Relaxed structures from a DFT study of TiF4 adsorbed on α-quartz SiO2(0001) with 9.7 geminal silanols per nm²

They can include metastable forms and reference structures, such as a clean host or a free molecule. Learned potentials proposed many of the starting structures, and made any amorphous part.

A slab (F4H28O84Si35Ti), relaxed in r2SCAN+rVV10 with the first 56 atoms held:
152
Lattice="12.8783 0 0 -6.4392 11.153 0 0 0 26" pbc="T T F"
O 4.898 0.035 5
H 0.004 0.703 5.009
O 0.299 1.628 5
H 8.283 2.296 5.009
O 8.578 3.221 5
H 3.683 3.89 5.009
O 3.978 4.815 5
H -0.916 5.483 5.009
O -0.621 6.408 5
H 7.363 7.076 5.009
O 7.658 8.001 5
H 2.764 8.669 5.009
O 3.058 9.595 5
H -1.836 10.263 5.009
H 6.634 0.006 5.192
H 2.035 1.599 5.192
H 10.314 3.192 5.192
H 5.714 4.786 5.192
H 1.115 6.379 5.192
H -3.485 7.972 5.192
H 4.794 9.565 5.192
O 7.541 0.274 5.441
O 2.942 1.867 5.441
O -1.658 3.46 5.441
O 6.621 5.053 5.441
O 2.022 6.647 5.441
O -2.578 8.24 5.441
O 5.701 9.833 5.441
Si 4.106 0.968 6.098
Si -0.493 2.562 6.098
Si 7.786 4.155 6.098
Si 3.187 5.748 6.098
Si -1.413 7.341 6.098
Si 6.866 8.935 6.098
Si 2.267 10.528 6.098
O 9.677 0.513 6.697
O 5.077 2.107 6.697
O 0.478 3.7 6.697
O 8.757 5.293 6.697
O 4.157 6.887 6.697
O -0.442 8.48 6.697
O -5.042 10.073 6.697
O -0.869 1.538 7.291
O 7.41 3.131 7.291
O 2.81 4.724 7.291
O -1.789 6.317 7.291
O 6.49 7.911 7.291
O 1.891 9.504 7.291
O -2.709 11.097 7.291
Si 10.744 0.739 7.89
Si 6.144 2.333 7.89
Si 1.545 3.926 7.89
Si -3.054 5.519 7.89
Si 5.224 7.113 7.89
Si 0.625 8.706 7.89
Si -3.974 10.299 7.89
O 6.621 0.915 8.488
O 2.035 2.507 8.471
O 10.286 4.096 8.484
O 5.7 5.695 8.489
O 1.092 7.279 8.472
O -3.503 8.88 8.489
O 4.783 10.475 8.492
O 10.063 1.573 9.095
O 5.464 3.168 9.096
O 0.865 4.755 9.098
O 9.145 6.354 9.096
O 4.543 7.948 9.093
O -0.049 9.54 9.098
O -4.647 11.136 9.097
Si 1.754 1.483 9.688
Si 10.016 3.066 9.699
Si 5.426 4.662 9.7
Si 0.815 6.254 9.688
Si -3.775 7.847 9.702
Si 4.505 9.441 9.703
Si -0.085 11.035 9.702
O 0.299 1.712 10.342
O 4.899 0.095 10.372
O 8.564 3.266 10.379
O 3.97 4.876 10.37
O -0.637 6.462 10.359
O 7.653 8.059 10.379
O 3.05 9.651 10.37
O 7.488 0.114 10.829
O 2.891 1.721 10.814
O -1.718 3.314 10.813
O 6.564 4.889 10.826
O 1.957 6.502 10.804
O -2.637 8.079 10.827
O 5.642 9.664 10.832
Si 4.178 1.02 11.482
Si -0.419 2.623 11.468
Si 7.852 4.193 11.498
Si 3.257 5.826 11.466
Si -1.341 7.387 11.486
Si 6.935 8.976 11.501
Si 2.346 10.578 11.495
O 9.849 0.512 12.016
O 5.229 2.119 12.027
O 0.637 3.726 11.993
O 8.922 5.276 12.023
O 4.318 6.92 11.982
O -0.273 8.478 11.998
O -4.891 10.075 12.035
O -0.851 1.754 12.746
O 3.71 0.179 12.775
O 7.387 3.351 12.798
O 2.796 4.996 12.779
O -1.779 6.535 12.784
O 6.496 8.118 12.799
O 1.897 9.725 12.791
Si 10.802 0.861 13.287
Si 6.188 2.4 13.308
Si 1.535 4.119 13.273
Si -3.015 5.627 13.297
Si 5.232 7.237 13.285
Si 0.647 8.829 13.287
Si -3.929 10.394 13.298
H 3.245 2.874 13.9
O 5.13 10.748 13.948
O 6.942 1.136 13.966
O 2.276 2.819 13.973
O -2.262 4.382 14
O 5.957 5.955 13.962
O 1.389 7.577 13.993
O -3.147 9.147 13.961
H 6.528 0.271 14.178
H 10.224 3.514 14.225
H 0.959 6.735 14.236
H -3.557 8.293 14.206
H 4.705 9.907 14.202
H -5.863 11.076 14.244
H 8.942 1.536 14.319
O 9.893 1.74 14.322
O 0.633 4.959 14.324
H 5.503 5.161 14.284
H 8.009 6.346 14.328
O 8.962 6.535 14.319
H 3.371 7.941 14.316
O 4.327 8.122 14.315
H -1.22 9.542 14.317
O -0.264 9.728 14.304
O 1.543 0.027 14.382
O 5.264 3.215 14.399
H -0.303 4.7 14.4
H 4.965 2.683 15.155
F 0.208 2.05 15.387
F 3.659 1.231 15.453
Ti 1.9 1.645 15.863
F 2.298 3.115 16.753
F 1.612 0.502 17.161

A slab (F4H28O84Si35Ti), relaxed in r2SCAN+rVV10 with the first 56 atoms held:
152
Lattice="12.8783 0 0 -6.4392 11.153 0 0 0 26" pbc="T T F"
O 4.898 0.035 5
H 0.004 0.703 5.009
O 0.299 1.628 5
H 8.283 2.296 5.009
O 8.578 3.221 5
H 3.683 3.89 5.009
O 3.978 4.815 5
H -0.916 5.483 5.009
O -0.621 6.408 5
H 7.363 7.076 5.009
O 7.658 8.001 5
H 2.764 8.669 5.009
O 3.058 9.595 5
H -1.836 10.263 5.009
H 6.634 0.006 5.192
H 2.035 1.599 5.192
H 10.314 3.192 5.192
H 5.714 4.786 5.192
H 1.115 6.379 5.192
H -3.485 7.972 5.192
H 4.794 9.565 5.192
O 7.541 0.274 5.441
O 2.942 1.867 5.441
O -1.658 3.46 5.441
O 6.621 5.053 5.441
O 2.022 6.647 5.441
O -2.578 8.24 5.441
O 5.701 9.833 5.441
Si 4.106 0.968 6.098
Si -0.493 2.562 6.098
Si 7.786 4.155 6.098
Si 3.187 5.748 6.098
Si -1.413 7.341 6.098
Si 6.866 8.935 6.098
Si 2.267 10.528 6.098
O 9.677 0.513 6.697
O 5.077 2.107 6.697
O 0.478 3.7 6.697
O 8.757 5.293 6.697
O 4.157 6.887 6.697
O -0.442 8.48 6.697
O -5.042 10.073 6.697
O -0.869 1.538 7.291
O 7.41 3.131 7.291
O 2.81 4.724 7.291
O -1.789 6.317 7.291
O 6.49 7.911 7.291
O 1.891 9.504 7.291
O -2.709 11.097 7.291
Si 10.744 0.739 7.89
Si 6.144 2.333 7.89
Si 1.545 3.926 7.89
Si -3.054 5.519 7.89
Si 5.224 7.113 7.89
Si 0.625 8.706 7.89
Si -3.974 10.299 7.89
O 6.629 0.915 8.475
O 2.048 2.515 8.485
O 10.29 4.089 8.466
O 5.681 5.69 8.493
O 1.109 7.297 8.51
O -3.502 8.881 8.486
O 4.793 10.483 8.498
O 10.014 1.559 9.071
O 5.466 3.162 9.1
O 0.853 4.763 9.083
O 9.154 6.355 9.099
O 4.548 7.949 9.095
O -0.054 9.553 9.092
O -4.65 11.143 9.097
Si 1.755 1.488 9.696
Si 9.941 3.054 9.654
Si 5.401 4.656 9.703
Si 0.818 6.25 9.709
Si -3.766 7.851 9.704
Si 4.508 9.441 9.701
Si -0.079 11.048 9.699
O 0.283 1.749 10.319
O 8.476 3.293 10.279
O 4.916 0.14 10.379
O 3.937 4.835 10.365
O -0.643 6.472 10.357
O 7.661 8.063 10.377
O 3.052 9.648 10.363
O 7.51 0.134 10.812
O 2.869 1.704 10.85
O -1.845 3.253 10.823
O 6.517 4.909 10.847
O -2.627 8.1 10.824
O 5.641 9.659 10.834
O 1.94 6.436 10.863
Si -0.486 2.656 11.411
Si 4.178 1.028 11.515
Si 7.832 4.204 11.455
Si 3.226 5.716 11.518
Si -1.337 7.397 11.49
Si 6.924 8.955 11.507
Si 2.364 10.596 11.481
O 0.458 3.874 11.888
O 9.9 0.515 11.981
O 8.927 5.275 11.953
O -0.254 8.471 12.01
O 5.202 2.125 12.098
O 4.284 6.781 12.086
O -4.918 10.053 12.077
O -0.798 1.77 12.743
O 7.441 3.33 12.749
O 3.724 0.111 12.762
O 2.751 4.801 12.781
O -1.8 6.539 12.775
O 6.473 8.069 12.774
O 1.911 9.761 12.784
Si 1.36 4.121 13.209
Si 10.841 0.846 13.266
Si 6.227 2.431 13.325
Si -3.041 5.618 13.253
Si 5.239 7.185 13.332
Si 0.68 8.841 13.287
Si -3.9 10.33 13.303
H 0.877 2.063 13.644
O 1.648 2.629 13.847
O 6.988 1.143 13.937
O -2.279 4.371 13.949
O -3.127 9.068 13.938
O 5.172 10.728 13.908
O 1.452 7.601 13.981
O 6.006 5.966 14.062
H 6.558 0.3 14.186
H 10.205 3.51 14.19
H 1.015 6.756 14.213
H -3.549 8.217 14.183
H 4.737 9.886 14.155
H 8.977 1.514 14.296
O 9.929 1.718 14.301
O 0.572 5.084 14.251
H 5.631 5.093 14.3
H 7.964 6.303 14.297
O 8.919 6.498 14.28
H 3.391 7.956 14.331
O 4.349 8.133 14.322
H -1.186 9.516 14.331
O -0.235 9.719 14.317
O 5.468 3.345 14.441
H -0.372 4.87 14.369
H -5.782 10.94 14.398
O -4.817 11.109 14.45
H 4.763 2.873 14.921
F 3.688 1.472 15.223
F 0.175 1.633 15.719
Ti 1.978 1.652 15.883
F 2.213 3.276 16.521
F 2.144 0.617 17.282

A slab (F4H28O84Si35Ti), relaxed in r2SCAN+rVV10 with the first 56 atoms held:
152
Lattice="12.8783 0 0 -6.4392 11.153 0 0 0 26" pbc="T T F"
O 4.898 0.035 5
H 0.004 0.703 5.009
O 0.299 1.628 5
H 8.283 2.296 5.009
O 8.578 3.221 5
H 3.683 3.89 5.009
O 3.978 4.815 5
H -0.916 5.483 5.009
O -0.621 6.408 5
H 7.363 7.076 5.009
O 7.658 8.001 5
H 2.764 8.669 5.009
O 3.058 9.595 5
H -1.836 10.263 5.009
H 6.634 0.006 5.192
H 2.035 1.599 5.192
H 10.314 3.192 5.192
H 5.714 4.786 5.192
H 1.115 6.379 5.192
H -3.485 7.972 5.192
H 4.794 9.565 5.192
O 7.541 0.274 5.441
O 2.942 1.867 5.441
O -1.658 3.46 5.441
O 6.621 5.053 5.441
O 2.022 6.647 5.441
O -2.578 8.24 5.441
O 5.701 9.833 5.441
Si 4.106 0.968 6.098
Si -0.493 2.562 6.098
Si 7.786 4.155 6.098
Si 3.187 5.748 6.098
Si -1.413 7.341 6.098
Si 6.866 8.935 6.098
Si 2.267 10.528 6.098
O 9.677 0.513 6.697
O 5.077 2.107 6.697
O 0.478 3.7 6.697
O 8.757 5.293 6.697
O 4.157 6.887 6.697
O -0.442 8.48 6.697
O -5.042 10.073 6.697
O -0.869 1.538 7.291
O 7.41 3.131 7.291
O 2.81 4.724 7.291
O -1.789 6.317 7.291
O 6.49 7.911 7.291
O 1.891 9.504 7.291
O -2.709 11.097 7.291
Si 10.744 0.739 7.89
Si 6.144 2.333 7.89
Si 1.545 3.926 7.89
Si -3.054 5.519 7.89
Si 5.224 7.113 7.89
Si 0.625 8.706 7.89
Si -3.974 10.299 7.89
O 6.608 0.913 8.49
O 2.022 2.508 8.484
O 10.294 4.098 8.486
O 5.7 5.694 8.485
O 1.1 7.285 8.48
O -3.498 8.88 8.486
O 4.776 10.469 8.479
O 10.066 1.571 9.097
O 5.465 3.168 9.095
O 0.867 4.763 9.095
O 9.148 6.353 9.095
O 4.54 7.944 9.094
O -0.047 9.542 9.1
O -4.652 11.137 9.094
Si 1.754 1.478 9.7
Si 10.023 3.066 9.699
Si 5.426 4.662 9.697
Si 0.829 6.259 9.698
Si -3.769 7.846 9.697
Si 4.498 9.44 9.692
Si -0.089 11.036 9.709
O 4.903 0.081 10.402
O 0.305 1.699 10.378
O 8.567 3.267 10.37
O 3.973 4.873 10.369
O -0.62 6.477 10.374
O 7.65 8.05 10.36
O 3.049 9.651 10.37
O 7.501 0.132 10.819
O 2.9 1.712 10.817
O -1.717 3.301 10.821
O 6.565 4.893 10.821
O 1.974 6.499 10.816
O -2.633 8.082 10.823
O 5.641 9.675 10.812
Si 4.179 1.018 11.505
Si -0.408 2.638 11.485
Si 7.86 4.204 11.484
Si 3.269 5.813 11.48
Si -1.333 7.404 11.493
Si 6.939 8.989 11.466
Si 2.355 10.595 11.486
O 9.882 0.519 11.995
O 5.239 2.107 12.036
O 0.641 3.755 11.984
O 8.933 5.297 11.985
O 4.34 6.9 11.996
O -0.273 8.501 12.014
O -4.872 10.096 11.96
O 3.696 0.185 12.805
O -0.842 1.8 12.798
O 7.415 3.374 12.796
O 2.813 4.971 12.785
O -1.779 6.544 12.787
O 6.507 8.164 12.785
O 1.9 9.768 12.795
Si -3.917 10.331 13.247
Si 10.801 0.878 13.283
Si 6.172 2.474 13.312
Si 1.529 4.132 13.289
Si -3.025 5.637 13.275
Si 5.259 7.261 13.284
Si 0.651 8.869 13.296
O -3.125 9.062 13.844
O 6.922 1.235 14.026
O -2.271 4.386 13.971
O 6.003 6.015 13.995
O 1.4 7.622 14.004
O 5.139 10.778 13.966
O 2.201 2.872 14.059
H -3.553 8.222 14.118
H 6.51 0.373 14.24
H 10.202 3.526 14.197
H 5.596 5.149 14.197
H 0.976 6.764 14.207
H 4.725 9.915 14.179
H -5.891 10.935 14.201
H 8.921 1.55 14.308
O 9.875 1.742 14.314
H 4.316 3.197 14.341
O 5.266 3.395 14.317
H -0.355 4.842 14.263
O 0.599 5.042 14.277
H 7.984 6.341 14.305
O 8.941 6.521 14.304
H 3.391 7.985 14.295
O 4.346 8.175 14.287
H -1.204 9.58 14.339
O -0.252 9.775 14.312
O -4.926 10.972 14.393
H 1.682 2.438 14.755
F 3.655 0.109 15.815
F 1.035 1.624 16.191
Ti 2.026 0.16 16.521
F -5.247 9.787 16.776
F 2.465 0.546 18.173

A slab (F4H28O84Si35Ti), relaxed in r2SCAN+rVV10 with the first 56 atoms held:
152
Lattice="12.8783 0 0 -6.4392 11.153 0 0 0 26" pbc="T T F"
O 4.898 0.035 5
H 0.004 0.703 5.009
O 0.299 1.628 5
H 8.283 2.296 5.009
O 8.578 3.221 5
H 3.683 3.89 5.009
O 3.978 4.815 5
H -0.916 5.483 5.009
O -0.621 6.408 5
H 7.363 7.076 5.009
O 7.658 8.001 5
H 2.764 8.669 5.009
O 3.058 9.595 5
H -1.836 10.263 5.009
H 6.634 0.006 5.192
H 2.035 1.599 5.192
H 10.314 3.192 5.192
H 5.714 4.786 5.192
H 1.115 6.379 5.192
H -3.485 7.972 5.192
H 4.794 9.565 5.192
O 7.541 0.274 5.441
O 2.942 1.867 5.441
O -1.658 3.46 5.441
O 6.621 5.053 5.441
O 2.022 6.647 5.441
O -2.578 8.24 5.441
O 5.701 9.833 5.441
Si 4.106 0.968 6.098
Si -0.493 2.562 6.098
Si 7.786 4.155 6.098
Si 3.187 5.748 6.098
Si -1.413 7.341 6.098
Si 6.866 8.935 6.098
Si 2.267 10.528 6.098
O 9.677 0.513 6.697
O 5.077 2.107 6.697
O 0.478 3.7 6.697
O 8.757 5.293 6.697
O 4.157 6.887 6.697
O -0.442 8.48 6.697
O -5.042 10.073 6.697
O -0.869 1.538 7.291
O 7.41 3.131 7.291
O 2.81 4.724 7.291
O -1.789 6.317 7.291
O 6.49 7.911 7.291
O 1.891 9.504 7.291
O -2.709 11.097 7.291
Si 10.744 0.739 7.89
Si 6.144 2.333 7.89
Si 1.545 3.926 7.89
Si -3.054 5.519 7.89
Si 5.224 7.113 7.89
Si 0.625 8.706 7.89
Si -3.974 10.299 7.89
O 6.619 0.914 8.482
O 2.023 2.511 8.494
O 10.318 4.098 8.465
O 5.681 5.689 8.489
O 1.096 7.293 8.503
O -3.511 8.873 8.476
O 4.781 10.473 8.485
O 10.055 1.571 9.088
O 5.463 3.164 9.098
O 0.86 4.763 9.09
O 9.149 6.348 9.099
O 4.545 7.947 9.095
O -0.059 9.549 9.092
O -4.634 11.136 9.104
Si 1.758 1.477 9.707
Si 10.021 3.071 9.674
Si 5.41 4.658 9.704
Si 0.821 6.251 9.709
Si -3.774 7.846 9.696
Si 4.507 9.441 9.697
Si -0.087 11.043 9.701
O 8.56 3.311 10.312
O 4.913 0.125 10.399
O 0.293 1.668 10.364
O 3.958 4.849 10.387
O -0.632 6.457 10.386
O 7.651 8.044 10.371
O 3.055 9.65 10.372
O 7.502 0.127 10.812
O 2.891 1.724 10.84
O -1.73 3.288 10.81
O 6.549 4.902 10.825
O 1.957 6.467 10.84
O -2.626 8.101 10.805
O 5.65 9.673 10.816
Si 7.871 4.229 11.448
Si 4.198 1.055 11.513
Si -0.433 2.602 11.466
Si 3.245 5.769 11.511
Si -1.338 7.413 11.485
Si 6.94 8.979 11.484
Si 2.354 10.593 11.483
O 9.866 0.53 11.99
O 0.637 3.702 11.958
O 8.927 5.335 11.954
O 4.311 6.854 12.038
O -0.26 8.499 11.991
O -4.864 10.068 11.989
O 5.245 2.151 12.065
O 7.478 3.354 12.744
O 3.725 0.205 12.805
O -0.86 1.786 12.791
O 2.773 4.915 12.806
O -1.816 6.606 12.8
O 6.479 8.146 12.787
O 1.903 9.761 12.791
Si 10.772 0.882 13.289
Si 6.262 2.453 13.299
Si 1.446 4.136 13.283
Si -3.065 5.691 13.266
Si 5.242 7.241 13.308
Si 0.655 8.858 13.283
Si -3.973 10.464 13.282
O 6.995 1.161 13.934
O -2.314 4.438 13.964
O 6.01 6.007 14.017
O 1.39 7.619 14.009
O 5.083 10.782 13.986
H 6.568 0.301 14.139
H 1.679 1.918 14.06
O -3.273 9.234 14.057
O 1.516 0.268 14.22
O 1.944 2.867 14.198
H 10.167 3.57 14.177
H -0.456 4.875 14.196
O 0.495 5.1 14.186
H 0.953 6.763 14.202
H -3.672 8.354 14.207
H 4.674 9.919 14.196
H 0.571 0.028 14.26
H 8.906 1.564 14.305
O 9.856 1.78 14.299
H 5.618 5.15 14.274
H 7.928 6.365 14.281
O 8.881 6.575 14.273
H 3.384 7.946 14.345
O 4.334 8.154 14.315
H -1.22 9.581 14.305
O -0.266 9.769 14.285
O 5.502 3.359 14.42
H 4.918 2.881 15.029
F 2.76 4.755 15.845
F 3.713 1.964 15.969
Ti 2.39 3.108 16.38
F 0.726 2.544 16.52
F 2.753 3.292 18.084
